Relaxed point defects in MnCo3Ge2 (P-3m1)

Each is one defect in a periodic cell, named by the atoms that it adds and removes. Nearby atoms may have rearranged, and its site needn't be the most stable one. Unless it was free, the lattice is the bulk crystal's, which may come from another functional.

One Co vacancy (Co41Ge28Mn14, net moment 85 μB), relaxed in r2SCAN:
83
Lattice="-2.0114 -10.4518 0 10.0572 3.4839 0 -2.0114 3.4839 10.0523" pbc="T T T"
Ge 0.001 -6.972 -0.001
Ge 4.025 -6.965 0
Ge 2.007 -3.482 0
Ge 6.023 -3.479 0.005
Ge -0.001 0 0.047
Ge 4.032 0.007 0.005
Ge 8.049 -0.011 0.005
Co 0.032 -9.274 0.779
Co 2.011 -5.807 0.8
Co 6.003 -5.786 0.778
Co -0.001 -2.359 0.779
Co 8.042 -2.351 0.811
Co 4.001 -2.305 0.811
Co 6.061 1.171 0.812
Mn -2.012 -8.235 1.686
Mn 2.029 -8.125 1.677
Mn -0.005 -4.663 1.678
Mn 4.01 -4.632 1.678
Mn 6.034 -1.161 1.683
Mn 1.919 -1.108 1.688
Mn 8.137 2.376 1.687
Co -0.008 -6.996 2.544
Co 4.051 -6.961 2.545
Co 1.991 -3.464 2.546
Co 6.044 -3.504 2.545
Co 4.001 0.002 2.546
Co 8.058 0.019 2.546
Ge 6.115 -5.85 3.168
Ge 2.012 -5.807 3.196
Ge 4.021 -2.324 3.199
Ge 8.048 -2.325 3.2
Ge -0.002 -2.229 3.169
Ge 1.931 1.113 3.169
Ge 6.034 1.164 3.2
Co -2.011 -8.122 4.249
Co -0.001 -4.644 4.231
Co 4.027 -4.645 4.231
Co 2.017 -1.164 4.249
Co 6.034 -1.164 4.241
Co 4.022 2.321 4.23
Co 8.039 2.322 4.249
Ge 0.01 -6.973 5.019
Ge -2.002 -3.489 5.018
Ge 2.004 -3.49 5.018
Ge 6.025 -3.491 5.022
Ge 0 0.002 5.005
Ge 4.021 0.012 5.02
Ge 6.034 3.493 5.02
Co -2.013 -5.812 5.823
Co 2.014 -5.807 5.826
Co -0.001 -2.312 5.814
Co 4.021 -2.319 5.823
Co 2.002 1.158 5.821
Co 6.037 1.16 5.826
Co 8.053 4.642 5.818
Ge 0.001 -4.647 6.843
Ge -2.01 -1.161 6.849
Ge 2.008 -1.159 6.848
Ge 6.033 -1.165 6.849
Ge 4.025 2.324 6.848
Ge 4.025 -4.644 6.851
Ge -0.002 2.323 6.856
Co -2.013 -3.486 7.503
Co 2.011 -3.485 7.503
Co 6.033 -3.483 7.524
Co 0 0.002 7.503
Co 4.022 0.002 7.507
Co 2.015 3.485 7.508
Co 6.035 3.482 7.508
Mn -2.008 -5.806 8.373
Mn -0.001 -2.323 8.373
Mn 4.018 -2.32 8.373
Mn -2.011 1.159 8.372
Mn 2.009 1.167 8.382
Mn 6.033 1.156 8.383
Mn 4.03 4.646 8.385
Co 0.009 -4.642 9.246
Co -2.014 -1.171 9.247
Co 2.003 -1.155 9.247
Co 6.031 -1.166 9.254
Co -0.002 2.328 9.257
Co 4.023 2.323 9.255
Co 6.039 5.807 9.256
